Relaxed crystal structures

K2AlH4F (P4/mmm), relaxed in r2SCAN:
{"group": "P4/mmm", "cell": {"a": 5.795, "c": 3.79}, "sites": [["K", "2e", 0, 0.5, 0.5], ["Al", "1a", 0, 0, 0], ["H", "4j", 0.211, 0.211, 0], ["F", "1b", 0, 0, 0.5]]}

Rb2AlH4F (P4/mmm), relaxed in r2SCAN:
{"group": "P4/mmm", "cell": {"a": 6.062, "c": 3.855}, "sites": [["Rb", "2e", 0, 0.5, 0.5], ["Al", "1a", 0, 0, 0], ["H", "4j", 0.2017, 0.2017, 0], ["F", "1b", 0, 0, 0.5]]}
